Relaxed structures from a DFT study of these cases:
- Ru (P63/mmc)
- pseudomorphic Ru on Ir(100)

They can include metastable forms and reference structures, such as a clean host or a free molecule. Learned potentials proposed many of the starting structures, and made any amorphous part.

Whole layers (Ir9Ru, net moment 0.5 μB), relaxed in r2SCAN+rVV10 with the first 2 atoms held:
10
Lattice="2.7111 0 0 0 2.7111 0 0 0 37.3" pbc="T T F"
Ir 0 0 2
Ir 1.355 1.355 3.917
Ir 0 0 5.827
Ir 1.355 1.355 7.756
Ir 0 0 9.669
Ir 1.355 1.355 11.584
Ir 0 0 13.501
Ir 1.355 1.355 15.405
Ir 0 0 17.378
Ru 1.355 1.355 19.146

Whole layers (Ir9Ru), relaxed in PBEsol with the first 2 atoms held:
10
Lattice="2.7085 0 0 0 2.7085 0 0 0 37.2649" pbc="T T F"
Ir 0 0 1.998
Ir 1.354 1.354 3.913
Ir 0 0 5.82
Ir 1.354 1.354 7.747
Ir 0 0 9.659
Ir 1.354 1.354 11.572
Ir 0 0 13.486
Ir 1.354 1.354 15.391
Ir 0 0 17.358
Ru 1.354 1.354 19.119

Whole layers (Ir9Ru), relaxed in rev-vdW-DF2 with the first 2 atoms held:
10
Lattice="2.7288 0 0 0 2.7288 0 0 0 37.5443" pbc="T T F"
Ir 0 0 2.013
Ir 1.364 1.364 3.943
Ir 0 0 5.864
Ir 1.364 1.364 7.806
Ir 0 0 9.732
Ir 1.364 1.364 11.659
Ir 0 0 13.588
Ir 1.364 1.364 15.507
Ir 0 0 17.49
Ru 1.364 1.364 19.265

Whole layers (Ir9Ru), relaxed in RPBE with the first 2 atoms held:
10
Lattice="2.7481 0 0 0 2.7481 0 0 0 37.8099" pbc="T T F"
Ir 0 0 2.027
Ir 1.374 1.374 3.97
Ir 0 0 5.904
Ir 1.374 1.374 7.859
Ir 0 0 9.798
Ir 1.374 1.374 11.739
Ir 0 0 13.681
Ir 1.374 1.374 15.613
Ir 0 0 17.611
Ru 1.374 1.374 19.398

Whole layers (Ir9Ru2), relaxed in r2SCAN+rVV10 with the first 2 atoms held:
11
Lattice="2.7111 0 0 0 2.7111 0 0 0 37.3" pbc="T T F"
Ir 0 0 2
Ir 1.355 1.355 3.917
Ir 0 0 5.829
Ir 1.355 1.355 7.759
Ir 0 0 9.67
Ir 1.355 1.355 11.584
Ir 0 0 13.506
Ir 1.355 1.355 15.418
Ir 0 0 17.326
Ru 1.355 1.355 19.278
Ru 0 0 20.995

Whole layers (Ir9Ru2), relaxed in PBEsol with the first 2 atoms held:
11
Lattice="2.7085 0 0 0 2.7085 0 0 0 37.2649" pbc="T T F"
Ir 0 0 1.998
Ir 1.354 1.354 3.913
Ir 0 0 5.822
Ir 1.354 1.354 7.749
Ir 0 0 9.659
Ir 1.354 1.354 11.572
Ir 0 0 13.49
Ir 1.354 1.354 15.402
Ir 0 0 17.308
Ru 1.354 1.354 19.253
Ru 0 0 20.965

Whole layers (Ir9Ru2), relaxed in rev-vdW-DF2 with the first 2 atoms held:
11
Lattice="2.7288 0 0 0 2.7288 0 0 0 37.5443" pbc="T T F"
Ir 0 0 2.013
Ir 1.364 1.364 3.943
Ir 0 0 5.866
Ir 1.364 1.364 7.808
Ir 0 0 9.732
Ir 1.364 1.364 11.658
Ir 0 0 13.592
Ir 1.364 1.364 15.517
Ir 0 0 17.44
Ru 1.364 1.364 19.397
Ru 0 0 21.123

Whole layers (Ir9Ru2), relaxed in RPBE with the first 2 atoms held:
11
Lattice="2.7481 0 0 0 2.7481 0 0 0 37.8099" pbc="T T F"
Ir 0 0 2.027
Ir 1.374 1.374 3.97
Ir 0 0 5.906
Ir 1.374 1.374 7.862
Ir 0 0 9.799
Ir 1.374 1.374 11.739
Ir 0 0 13.686
Ir 1.374 1.374 15.624
Ir 0 0 17.559
Ru 1.374 1.374 19.536
Ru 0 0 21.276

Whole layers (Ir9Ru3, net moment 0.9 μB), relaxed in r2SCAN+rVV10 with the first 2 atoms held:
12
Lattice="2.7111 0 0 0 2.7111 0 0 0 37.3" pbc="T T F"
Ir 0 0 2
Ir 1.355 1.355 3.917
Ir 0 0 5.828
Ir 1.355 1.355 7.758
Ir 2.71 2.71 9.67
Ir 1.355 1.355 11.584
Ir 2.71 2.71 13.505
Ir 1.354 1.354 15.413
Ir 2.71 2.71 17.358
Ru 1.354 1.354 19.202
Ru 2.709 2.709 21.15
Ru 1.354 1.354 22.87

Whole layers (Ir9Ru3), relaxed in PBEsol with the first 2 atoms held:
12
Lattice="2.7085 0 0 0 2.7085 0 0 0 37.2649" pbc="T T F"
Ir 0 0 1.998
Ir 1.354 1.354 3.913
Ir 0 0 5.821
Ir 1.355 1.355 7.749
Ir 0.001 0.001 9.66
Ir 1.355 1.355 11.573
Ir 0.001 0.001 13.491
Ir 1.355 1.355 15.398
Ir 0.001 0.001 17.342
Ru 1.356 1.356 19.181
Ru 0.002 0.002 21.123
Ru 1.356 1.356 22.839

Whole layers (Ir9Ru3), relaxed in rev-vdW-DF2 with the first 2 atoms held:
12
Lattice="2.7288 0 0 0 2.7288 0 0 0 37.5443" pbc="T T F"
Ir 0 0 2.013
Ir 1.364 1.364 3.943
Ir 2.729 2.729 5.864
Ir 1.364 1.364 7.807
Ir 2.728 2.728 9.732
Ir 1.363 1.363 11.658
Ir 2.728 2.728 13.591
Ir 1.363 1.363 15.512
Ir 2.727 2.727 17.471
Ru 1.362 1.362 19.324
Ru 2.726 2.726 21.276
Ru 1.362 1.362 23.009

Whole layers (Ir9Ru3), relaxed in RPBE with the first 2 atoms held:
12
Lattice="2.7481 0 0 0 2.7481 0 0 0 37.8099" pbc="T T F"
Ir 0 0 2.027
Ir 1.374 1.374 3.97
Ir 0 0 5.905
Ir 1.374 1.374 7.862
Ir 0 0 9.8
Ir 1.374 1.374 11.74
Ir 0 0 13.687
Ir 1.374 1.374 15.62
Ir 2.748 2.748 17.595
Ru 1.374 1.374 19.461
Ru 2.748 2.748 21.44
Ru 1.373 1.373 23.185

Whole layers (Ir9Ru), relaxed in r2SCAN+rVV10 with the first 2 atoms held:
10
Lattice="2.7111 0 0 0 2.7111 0 0 0 37.3" pbc="T T F"
Ir 0 0 2
Ir 1.355 1.355 3.917
Ir 0 0 5.829
Ir 1.355 1.355 7.759
Ir 0 0 9.674
Ir 1.355 1.355 11.591
Ir 0 0 13.5
Ir 1.355 1.355 15.434
Ru 0 0 17.345
Ir 1.355 1.355 19.109

Whole layers (Ir9Ru), relaxed in PBEsol with the first 2 atoms held:
10
Lattice="2.7085 0 0 0 2.7085 0 0 0 37.2649" pbc="T T F"
Ir 0 0 1.998
Ir 1.354 1.354 3.913
Ir 0 0 5.821
Ir 1.354 1.354 7.747
Ir 0 0 9.66
Ir 1.354 1.354 11.574
Ir 0 0 13.48
Ir 1.354 1.354 15.412
Ru 0 0 17.316
Ir 1.354 1.354 19.076

Whole layers (Ir9Ru), relaxed in rev-vdW-DF2 with the first 2 atoms held:
10
Lattice="2.7288 0 0 0 2.7288 0 0 0 37.5443" pbc="T T F"
Ir 0 0 2.013
Ir 1.364 1.364 3.943
Ir 0 0 5.865
Ir 1.364 1.364 7.806
Ir 0 0 9.733
Ir 1.364 1.364 11.661
Ir 0 0 13.581
Ir 1.364 1.364 15.528
Ru 0 0 17.444
Ir 1.364 1.364 19.22

Whole layers (Ir9Ru), relaxed in RPBE with the first 2 atoms held:
10
Lattice="2.7481 0 0 0 2.7481 0 0 0 37.8099" pbc="T T F"
Ir 0 0 2.027
Ir 1.374 1.374 3.97
Ir 0 0 5.905
Ir 1.374 1.374 7.86
Ir 0 0 9.8
Ir 1.374 1.374 11.742
Ir 0 0 13.676
Ir 1.374 1.374 15.636
Ru 0 0 17.571
Ir 1.374 1.374 19.357
